Relaxed structures: Fd-3m ZrMo2(111) on P6/mmm MgB2(10-11)

5 cells of ZrMo2(111) on 9 of MgB2(10-11), with [1-21] along [1-210]; the film is strained by −1.0% and −1.9% in the plane and +1.0% along its normal. The learned potential PET-MAD placed the film on the substrate, for up to three pairs of terminations. DFT then relaxed up to 6 Å on each side of the interface, with the rest of the substrate held and the rest of the film rigid, and the same atoms of each slab alone.

The interface (108 B, 54 Mg, 60 Mo and 30 Zr atoms), relaxed in r2SCAN+rVV10:
252
Lattice="9.2025 0 0 -4.6013 13.1615 0 0 0 38.4" pbc="T T F"
B 0.001 2.808 7.112
B 3.069 2.808 7.112
B 6.136 2.808 7.112
B -1.533 7.195 7.112
B 1.535 7.195 7.112
B 4.603 7.195 7.112
B -3.066 11.582 7.112
B 0.001 11.582 7.112
B 3.069 11.582 7.112
Mg 1.53 0.82 7.242
Mg 4.597 0.82 7.242
Mg 7.665 0.82 7.242
Mg -0.004 5.207 7.242
Mg 3.063 5.207 7.242
Mg 6.131 5.207 7.242
Mg -1.538 9.594 7.242
Mg 1.53 9.594 7.242
Mg 4.597 9.594 7.242
B 1.534 3.257 7.452
B 4.602 3.257 7.452
B 7.669 3.257 7.452
B 0 7.644 7.452
B 3.068 7.644 7.452
B 6.135 7.644 7.452
B -1.533 12.031 7.452
B 1.534 12.031 7.452
B 4.602 12.031 7.452
B 1.534 4.335 9.025
B 4.602 4.335 9.025
B 7.669 4.335 9.025
B 0 8.723 9.025
B 3.068 8.723 9.025
B 6.135 8.723 9.025
B -1.533 13.11 9.025
B 1.534 13.11 9.025
B 4.602 13.11 9.025
Mg -0.002 2.359 9.465
Mg 3.066 2.359 9.465
Mg 6.133 2.359 9.465
Mg -1.536 6.746 9.465
Mg 1.532 6.746 9.465
Mg 4.599 6.746 9.465
Mg -3.069 11.134 9.465
Mg -0.002 11.134 9.465
Mg 3.066 11.134 9.465
B 1.534 0.418 9.707
B 4.601 0.418 9.707
B 7.669 0.418 9.707
B 0 4.805 9.707
B 3.067 4.805 9.707
B 6.135 4.805 9.707
B -1.534 9.193 9.707
B 1.534 9.193 9.707
B 4.601 9.193 9.707
B 1.534 1.482 11.137
B 4.602 1.482 11.137
B 7.669 1.482 11.137
B 0 5.869 11.137
B 3.068 5.869 11.137
B 6.135 5.869 11.137
B -1.533 10.256 11.137
B 1.534 10.256 11.137
B 4.602 10.256 11.137
Mg 1.532 3.953 11.503
Mg 4.599 3.953 11.503
Mg 7.667 3.953 11.503
Mg -0.002 8.34 11.503
Mg 3.066 8.34 11.503
Mg 6.133 8.34 11.503
Mg -1.536 12.728 11.503
Mg 1.532 12.728 11.503
Mg 4.599 12.728 11.503
B 0 2.023 11.831
B 3.067 2.023 11.831
B 6.135 2.023 11.831
B -1.534 6.41 11.831
B 1.534 6.41 11.831
B 4.601 6.41 11.831
B -3.067 10.797 11.831
B 0 10.797 11.831
B 3.067 10.797 11.831
B 0 3.095 13.24
B 3.067 3.095 13.24
B 6.135 3.095 13.24
B -1.534 7.483 13.24
B 1.534 7.483 13.24
B 4.601 7.483 13.24
B -3.067 11.87 13.24
B 0 11.87 13.24
B 3.067 11.87 13.24
Mg 4.604 1.148 13.585
Mg 1.536 1.159 13.586
Mg 7.675 1.154 13.59
Mg 0.013 5.561 13.577
Mg 3.082 5.564 13.575
Mg 6.153 5.554 13.575
Mg -1.552 9.938 13.608
Mg 1.514 9.94 13.599
Mg 4.591 9.936 13.592
B 1.541 3.636 13.926
B 4.607 3.622 13.922
B 7.687 3.614 13.939
B -0.015 8.015 13.945
B 3.052 8.008 13.934
B 1.534 12.379 13.95
B 4.604 12.397 13.948
B 6.117 8.008 13.961
B -1.535 12.387 13.963
B 4.647 4.712 15.334
B -0.004 0.318 15.368
B 3.068 0.307 15.393
B 6.135 0.276 15.384
B -1.466 4.696 15.37
B 1.59 4.747 15.357
B -3.12 9.086 15.435
B -0.044 9.08 15.397
B 3.022 9.081 15.377
Mg 6.172 2.704 15.646
Mg 0.028 2.772 15.65
Mg 3.093 2.764 15.622
Mg -1.544 7.138 15.669
Mg 1.546 7.135 15.662
Mg 4.644 7.127 15.693
Mg -3.105 11.53 15.715
Mg -0.067 11.506 15.728
Mg 3.053 11.506 15.681
B 3.136 5.239 16.048
B 6.208 5.169 16.009
B 1.554 0.845 16.074
B 4.609 0.81 16.056
B 7.673 0.794 16.095
B 0.061 5.22 16.07
B 1.474 9.565 16.127
B 4.531 9.594 16.067
B -1.625 9.568 16.159
B 4.586 1.862 17.485
B 1.557 2.026 17.477
B 6.285 6.153 17.485
Mg 4.751 4.237 17.592
Mg 1.659 4.45 17.635
Mg 3.13 8.648 17.618
Mg -0.023 8.706 17.636
B 4.428 10.623 17.611
B -1.673 10.656 17.648
Mg 0.009 0.101 17.653
B 7.664 1.841 17.676
B 0.155 6.21 17.733
B 3.21 6.173 17.735
Mg 1.468 12.958 17.66
Mg 7.617 4.218 17.757
B 1.4 10.531 17.822
Mg 2.945 0.065 17.917
B 3.101 2.468 18.067
B 0.077 2.614 18.074
Mg -2.943 8.651 18.139
B 4.812 6.516 18.229
B -1.421 6.552 18.201
B -3.319 11.14 18.209
B 6.128 2.22 18.289
B -0.204 11.288 18.28
B 1.696 6.675 18.599
B 2.89 10.928 18.564
Mo 4.458 2.061 19.791
Mo 6.387 6.081 19.84
Mo 1.949 3.069 19.914
Mo -0.051 4.793 19.906
Mo -0.232 7.298 19.926
Mo 4.448 9.996 19.899
Mo 6.772 0.762 19.999
Mo 3.889 4.834 19.973
Mo 1.979 8.821 19.988
Mo -0.282 1.939 20.051
Mo 4.168 7.475 20.056
Mo -0.16 9.927 20.061
Mo -2.3 11.274 20.059
Mo 4.495 12.42 20.105
Mo 0.02 12.702 20.167
Zr 6.625 3.495 21.423
Zr 2.15 0.764 21.608
Zr 1.954 6.01 21.592
Zr -2.563 8.637 21.594
Zr 2.131 11.302 21.613
Mo -1.083 6.023 22.079
Mo 8.231 0.784 22.249
Mo 3.583 3.406 22.164
Mo 3.567 8.696 22.249
Mo -0.948 11.299 22.257
Zr 5.184 0.828 22.746
Zr 0.516 3.409 22.71
Zr 5.074 6.043 22.679
Zr 0.521 8.659 22.733
Zr 5.172 11.309 22.741
Mo 0.559 0.788 24.412
Mo 2.852 2.114 24.379
Mo 7.443 2.138 24.399
Mo 5.141 3.44 24.371
Mo 2.807 4.733 24.395
Mo 7.413 4.735 24.351
Mo 0.502 6.036 24.37
Mo -1.778 7.347 24.374
Mo 2.811 7.348 24.413
Mo 5.142 8.67 24.405
Mo -1.756 9.979 24.417
Mo 2.839 10.003 24.407
Mo 0.55 11.32 24.422
Mo -1.742 12.645 24.423
Mo 2.853 12.642 24.416
Zr 5.136 0.789 26.058
Zr 0.535 3.422 26.058
Zr 5.136 6.054 26.058
Zr 0.535 8.686 26.058
Zr 5.136 11.319 26.058
Mo 2.071 0.788 26.625
Mo 6.672 3.421 26.625
Mo 2.071 6.053 26.625
Mo -2.53 8.685 26.625
Mo 2.071 11.318 26.625
Zr 8.205 0.791 27.165
Zr 3.604 3.423 27.165
Zr -0.998 6.055 27.165
Zr 3.604 8.688 27.165
Zr -0.998 11.32 27.165
Mo 3.605 0.788 28.817
Mo 1.307 2.102 28.816
Mo 5.906 2.104 28.816
Mo -0.997 3.42 28.817
Mo 1.305 4.736 28.816
Mo 5.908 4.734 28.816
Mo 3.605 6.052 28.817
Mo 1.307 7.367 28.816
Mo 5.906 7.368 28.816
Mo -0.997 8.684 28.817
Mo -3.295 9.999 28.816
Mo 1.305 10.001 28.816
Mo 3.605 11.317 28.817
Mo -3.296 12.633 28.816
Mo 1.307 12.631 28.816
Zr 8.207 0.787 30.442
Zr 3.606 3.419 30.442
Zr -0.996 6.052 30.442
Zr 3.606 8.684 30.442
Zr -0.996 11.316 30.442
Mo 5.133 0.786 30.941
Mo 0.532 3.418 30.941
Mo 5.133 6.051 30.941
Mo 0.532 8.683 30.941
Mo 5.133 11.315 30.941
Zr 2.058 0.793 31.416
Zr 6.659 3.426 31.416
Zr 2.058 6.058 31.416
Zr -2.544 8.69 31.416
Zr 2.058 11.323 31.416

The strained slab of Fd-3m ZrMo2(111) alone (60 Mo and 30 Zr atoms), relaxed in r2SCAN+rVV10:
90
Lattice="9.2025 0 0 -4.6013 13.1615 0 0 0 25.6" pbc="T T F"
Mo 6.665 0.741 7.095
Mo 4.42 2.035 7.107
Mo -0.164 2.145 7.069
Mo 2.063 3.373 7.095
Mo -0.181 4.667 7.107
Mo 4.438 4.777 7.069
Mo 6.665 6.006 7.095
Mo 4.42 7.299 7.107
Mo -0.164 7.409 7.069
Mo 2.063 8.638 7.095
Mo -0.181 9.932 7.107
Mo 4.438 10.042 7.069
Mo -2.538 11.271 7.095
Mo 4.42 12.564 7.107
Mo -0.164 12.674 7.069
Zr 2.107 0.77 8.608
Zr 6.708 3.403 8.608
Zr 2.107 6.035 8.608
Zr -2.494 8.667 8.608
Zr 2.107 11.3 8.608
Mo 8.241 0.775 9.236
Mo 3.64 3.407 9.236
Mo -0.962 6.039 9.236
Mo 3.64 8.672 9.236
Mo -0.962 11.304 9.236
Zr 5.178 0.773 9.753
Zr 0.577 3.405 9.753
Zr 5.178 6.038 9.753
Zr 0.577 8.67 9.753
Zr 5.178 11.302 9.753
Mo 0.579 0.768 11.429
Mo 2.872 2.08 11.432
Mo 7.475 2.091 11.43
Mo 5.18 3.4 11.429
Mo 2.874 4.723 11.43
Mo 7.473 4.713 11.432
Mo 0.579 6.032 11.429
Mo 2.872 7.345 11.432
Mo -1.727 7.355 11.43
Mo 5.18 8.665 11.429
Mo -1.729 9.977 11.432
Mo 2.874 9.988 11.43
Mo 0.579 11.297 11.429
Mo -1.727 12.62 11.43
Mo 2.872 12.61 11.432
Zr 5.172 0.766 13.1
Zr 0.571 3.399 13.1
Zr 5.172 6.031 13.1
Zr 0.571 8.663 13.1
Zr 5.172 11.296 13.1
Mo 2.107 0.765 13.667
Mo 6.709 3.398 13.667
Mo 2.107 6.03 13.667
Mo -2.494 8.662 13.667
Mo 2.107 11.294 13.667
Zr 8.241 0.768 14.207
Zr 3.64 3.4 14.207
Zr -0.961 6.032 14.207
Zr 3.64 8.665 14.207
Zr -0.961 11.297 14.207
Mo 3.641 0.764 15.859
Mo 1.343 2.079 15.858
Mo 5.943 2.081 15.858
Mo -0.96 3.397 15.859
Mo 1.341 4.713 15.858
Mo 5.944 4.711 15.858
Mo 3.641 6.029 15.859
Mo 1.343 7.343 15.858
Mo 5.943 7.345 15.858
Mo -0.96 8.661 15.859
Mo -3.258 9.976 15.858
Mo 1.342 9.978 15.858
Mo 3.641 11.294 15.859
Mo -3.26 12.61 15.858
Mo 1.343 12.608 15.858
Zr 8.243 0.764 17.484
Zr 3.642 3.396 17.484
Zr -0.959 6.029 17.484
Zr 3.642 8.661 17.484
Zr -0.959 11.293 17.484
Mo 5.17 0.763 17.983
Mo 0.568 3.395 17.983
Mo 5.17 6.028 17.983
Mo 0.568 8.66 17.983
Mo 5.17 11.292 17.983
Zr 2.094 0.77 18.458
Zr 6.695 3.403 18.458
Zr 2.094 6.035 18.458
Zr -2.507 8.667 18.458
Zr 2.094 11.3 18.458

The interface (108 B, 54 Mg, 60 Mo and 30 Zr atoms), relaxed in r2SCAN+rVV10:
252
Lattice="9.2025 0 0 -4.6013 13.1615 0 0 0 38.4" pbc="T T F"
B 0.001 2.808 7.234
B 3.069 2.808 7.234
B 6.136 2.808 7.234
B -1.533 7.195 7.234
B 1.535 7.195 7.234
B 4.603 7.195 7.234
B -3.066 11.582 7.234
B 0.001 11.582 7.234
B 3.069 11.582 7.234
Mg 1.53 0.82 7.364
Mg 4.597 0.82 7.364
Mg 7.665 0.82 7.364
Mg -0.004 5.207 7.364
Mg 3.063 5.207 7.364
Mg 6.131 5.207 7.364
Mg -1.538 9.594 7.364
Mg 1.53 9.594 7.364
Mg 4.597 9.594 7.364
B 1.534 3.257 7.575
B 4.602 3.257 7.575
B 7.669 3.257 7.575
B 0 7.644 7.575
B 3.068 7.644 7.575
B 6.135 7.644 7.575
B -1.533 12.031 7.575
B 1.534 12.031 7.575
B 4.602 12.031 7.575
B 1.534 4.335 9.148
B 4.602 4.335 9.148
B 7.669 4.335 9.148
B 0 8.723 9.148
B 3.068 8.723 9.148
B 6.135 8.723 9.148
B -1.533 13.11 9.148
B 1.534 13.11 9.148
B 4.602 13.11 9.148
Mg -0.002 2.359 9.587
Mg 3.066 2.359 9.587
Mg 6.133 2.359 9.587
Mg -1.536 6.746 9.587
Mg 1.532 6.746 9.587
Mg 4.599 6.746 9.587
Mg -3.069 11.134 9.587
Mg -0.002 11.134 9.587
Mg 3.066 11.134 9.587
B 1.534 0.418 9.829
B 4.601 0.418 9.829
B 7.669 0.418 9.829
B 0 4.805 9.829
B 3.067 4.805 9.829
B 6.135 4.805 9.829
B -1.534 9.193 9.829
B 1.534 9.193 9.829
B 4.601 9.193 9.829
B 1.534 1.482 11.259
B 4.602 1.482 11.259
B 7.669 1.482 11.259
B 0 5.869 11.259
B 3.068 5.869 11.259
B 6.135 5.869 11.259
B -1.533 10.256 11.259
B 1.534 10.256 11.259
B 4.602 10.256 11.259
Mg 1.532 3.953 11.625
Mg 4.599 3.953 11.625
Mg 7.667 3.953 11.625
Mg -0.002 8.34 11.625
Mg 3.066 8.34 11.625
Mg 6.133 8.34 11.625
Mg -1.536 12.728 11.625
Mg 1.532 12.728 11.625
Mg 4.599 12.728 11.625
B 0 2.023 11.953
B 3.067 2.023 11.953
B 6.135 2.023 11.953
B -1.534 6.41 11.953
B 1.534 6.41 11.953
B 4.601 6.41 11.953
B -3.067 10.797 11.953
B 0 10.797 11.953
B 3.067 10.797 11.953
B 0 3.095 13.362
B 3.067 3.095 13.362
B 6.135 3.095 13.362
B -1.534 7.483 13.362
B 1.534 7.483 13.362
B 4.601 7.483 13.362
B -3.067 11.87 13.362
B 0 11.87 13.362
B 3.067 11.87 13.362
Mg 1.55 1.171 13.704
Mg 4.62 1.163 13.705
Mg 7.687 1.165 13.706
Mg 3.061 5.549 13.717
Mg -0.003 5.554 13.724
Mg 6.134 5.555 13.721
Mg -1.55 9.943 13.7
Mg 1.52 9.94 13.701
Mg 4.586 9.942 13.698
B 1.528 3.624 14.075
B 4.605 3.621 14.068
B 7.671 3.639 14.079
B -0.011 8.001 14.054
B 3.052 7.994 14.071
B 6.12 8.004 14.061
B -1.522 12.405 14.053
B 1.544 12.4 14.064
B 4.615 12.408 14.057
B 0.053 0.332 15.483
B 3.114 0.326 15.473
B 6.18 0.318 15.494
B -1.526 4.738 15.541
B 1.529 4.7 15.522
B 4.602 4.699 15.489
B -3.124 9.097 15.475
B -0.049 9.086 15.454
B 3.019 9.091 15.484
Mg 3.111 2.738 15.782
Mg 6.199 2.742 15.785
Mg 0.041 2.78 15.775
Mg 1.513 7.122 15.841
Mg -1.561 7.158 15.818
Mg 4.558 7.154 15.824
Mg -3.107 11.534 15.781
Mg -0.017 11.536 15.786
Mg 3.046 11.536 15.788
B 1.478 9.596 16.15
B 1.601 0.839 16.164
B 4.676 0.813 16.206
B 7.748 0.847 16.167
B 3.059 5.195 16.198
B 6.126 5.232 16.218
B -1.595 9.628 16.155
B 4.53 9.637 16.153
B -0.012 5.255 16.256
B 7.84 1.91 17.606
B -1.653 10.712 17.642
B 1.411 10.655 17.598
B 4.475 10.673 17.613
B 1.738 1.865 17.748
Mg 4.723 4.28 17.743
B 3.045 6.245 17.684
Mg -0.075 8.889 17.738
Mg -1.652 13.047 17.71
B 4.768 1.781 17.771
Mg 1.622 4.283 17.84
B 6.072 6.304 17.775
Mg 6.085 8.902 17.821
Mg -1.476 4.383 17.928
B -0.039 6.284 17.894
Mg 1.623 13.068 17.877
Mg 4.572 13.124 17.884
Mg 2.935 8.658 17.95
B 0.246 2.391 18.24
B 6.368 2.263 18.343
B 4.503 6.782 18.335
B 2.894 11.031 18.326
B -3.17 11.22 18.383
B -0.149 11.162 18.361
B 3.303 2.238 18.501
B -1.687 6.732 18.48
B 1.545 6.573 18.632
Mo 1.301 10.547 19.936
Mo 5.064 2.619 20.03
Zr 3.582 5.267 20.037
Mo 5.786 7.432 20.006
Zr 4.381 10.363 19.997
Zr 8.105 2.299 20.051
Zr -0.33 7.612 20.105
Zr -0.407 13.159 20.095
Mo 0.596 5.033 20.248
Mo -3.43 12.955 20.336
Zr -1.791 10.405 20.491
Zr 2.117 2.516 20.693
Zr 6.869 5.078 20.949
Zr 2.523 7.782 20.987
Zr 2.559 12.85 21.012
Mo 4.6 3.79 22.52
Mo 4.735 6.429 22.538
Mo -2.105 7.747 22.501
Mo 4.87 8.98 22.519
Mo 0.238 9.1 22.521
Mo 2.547 10.324 22.525
Mo 0.235 11.647 22.52
Mo -2.135 12.989 22.516
Mo 0.08 1.126 22.583
Mo 4.693 1.169 22.557
Mo 6.869 2.47 22.581
Mo 0.011 3.743 22.552
Mo 2.335 5.079 22.581
Mo 0.124 6.389 22.613
Mo 4.848 11.643 22.572
Zr -2.121 10.344 24.137
Zr 2.373 2.452 24.17
Zr 6.986 5.091 24.21
Zr 2.446 7.72 24.209
Zr 2.435 12.956 24.228
Mo -0.664 2.449 24.777
Mo 3.943 5.076 24.779
Mo -0.65 7.724 24.777
Mo 3.988 10.346 24.776
Mo -0.665 12.974 24.761
Zr 5.482 2.448 25.32
Zr 0.881 5.08 25.32
Zr 5.482 7.712 25.32
Zr 0.881 10.344 25.32
Zr -3.72 12.977 25.32
Mo 3.196 1.131 26.979
Mo 7.783 1.132 26.979
Mo 0.886 2.438 26.977
Mo 3.181 3.765 26.979
Mo 7.798 3.764 26.979
Mo 5.488 5.07 26.977
Mo -1.42 6.397 26.979
Mo 3.196 6.396 26.979
Mo 0.887 7.703 26.977
Mo -1.405 9.028 26.979
Mo 3.181 9.029 26.979
Mo 5.488 10.335 26.977
Mo -1.42 11.662 26.979
Mo 3.196 11.661 26.979
Mo 0.886 12.967 26.977
Zr 5.493 2.449 28.618
Zr 0.891 5.081 28.618
Zr 5.493 7.713 28.618
Zr 0.891 10.346 28.618
Zr -3.71 12.978 28.618
Mo 2.429 2.446 29.189
Mo 7.03 5.079 29.189
Mo 2.429 7.711 29.189
Mo -2.172 10.343 29.189
Mo 2.429 12.976 29.189
Zr -0.641 2.446 29.739
Zr 3.961 5.078 29.739
Zr -0.641 7.71 29.739
Zr 3.961 10.343 29.739
Zr -0.641 12.975 29.739
Mo 8.637 0.038 31.294
Mo 1.837 0.984 31.279
Mo 6.027 1.061 31.275
Mo 4.036 2.67 31.294
Mo 6.439 3.616 31.279
Mo 1.426 3.693 31.275
Mo -0.565 5.303 31.294
Mo 1.837 6.249 31.279
Mo 6.027 6.325 31.275
Mo 4.036 7.935 31.294
Mo -2.764 8.881 31.279
Mo 1.426 8.958 31.275
Mo -0.565 10.567 31.294
Mo 1.837 11.513 31.279
Mo -3.176 11.59 31.275

The strained slab of Fd-3m ZrMo2(111) alone (60 Mo and 30 Zr atoms), relaxed in r2SCAN+rVV10:
90
Lattice="9.2025 0 0 -4.6013 13.1615 0 0 0 25.6" pbc="T T F"
Zr -0.634 2.457 7.069
Zr 3.967 5.09 7.069
Zr -0.634 7.722 7.069
Zr 3.967 10.354 7.069
Zr -0.634 12.987 7.069
Mo 5.488 2.45 7.565
Mo 0.887 5.082 7.565
Mo 5.488 7.714 7.565
Mo 0.887 10.347 7.565
Mo -3.715 12.979 7.565
Zr 2.422 2.454 8.125
Zr 7.023 5.086 8.125
Zr 2.422 7.719 8.125
Zr -2.179 10.351 8.125
Zr 2.422 12.983 8.125
Mo 0.122 1.146 9.727
Mo 4.722 1.136 9.728
Mo 7.032 2.457 9.731
Mo 0.121 3.768 9.728
Mo 4.724 3.778 9.727
Mo 2.431 5.09 9.731
Mo 0.123 6.41 9.727
Mo 4.722 6.401 9.728
Mo -2.171 7.722 9.731
Mo 0.121 9.033 9.728
Mo 4.724 9.043 9.727
Mo 2.431 10.354 9.731
Mo 0.123 11.675 9.727
Mo 4.722 11.665 9.728
Mo -2.171 12.987 9.731
Zr 2.424 2.456 11.373
Zr 7.025 5.088 11.373
Zr 2.423 7.72 11.373
Zr -2.178 10.352 11.373
Zr 2.424 12.985 11.373
Mo -0.643 2.457 11.923
Mo 3.958 5.089 11.923
Mo -0.643 7.721 11.923
Mo 3.958 10.354 11.923
Mo -0.643 12.986 11.923
Zr 5.486 2.457 12.492
Zr 0.885 5.09 12.492
Zr 5.486 7.722 12.492
Zr 0.885 10.354 12.492
Zr -3.717 12.986 12.492
Mo 0.89 2.448 14.149
Mo 5.491 5.08 14.149
Mo 0.89 7.712 14.149
Mo 5.491 10.345 14.149
Mo 0.89 12.977 14.149
Mo 3.2 1.141 14.152
Mo 7.786 1.142 14.151
Mo 3.185 3.774 14.151
Mo 7.801 3.773 14.152
Mo -1.416 6.407 14.151
Mo 3.2 6.406 14.152
Mo -1.401 9.038 14.152
Mo 3.185 9.039 14.151
Mo -1.416 11.671 14.151
Mo 3.2 11.67 14.152
Zr 5.496 2.459 15.791
Zr 0.895 5.091 15.791
Zr 5.496 7.723 15.791
Zr 0.895 10.355 15.791
Zr -3.706 12.988 15.791
Mo 2.433 2.456 16.362
Mo 7.034 5.088 16.362
Mo 2.433 7.721 16.362
Mo -2.168 10.353 16.362
Mo 2.433 12.985 16.362
Zr -0.637 2.455 16.912
Zr 3.964 5.088 16.912
Zr -0.637 7.72 16.912
Zr 3.964 10.352 16.912
Zr -0.637 12.985 16.912
Mo 6.03 1.07 18.448
Mo 1.429 3.703 18.448
Mo 6.03 6.335 18.448
Mo 1.429 8.967 18.448
Mo -3.172 11.6 18.448
Mo 8.641 0.048 18.466
Mo 1.841 0.994 18.451
Mo 4.039 2.68 18.466
Mo 6.442 3.626 18.451
Mo -0.562 5.312 18.466
Mo 1.841 6.258 18.451
Mo 4.039 7.945 18.466
Mo -2.76 8.891 18.451
Mo -0.562 10.577 18.466
Mo 1.841 11.523 18.451
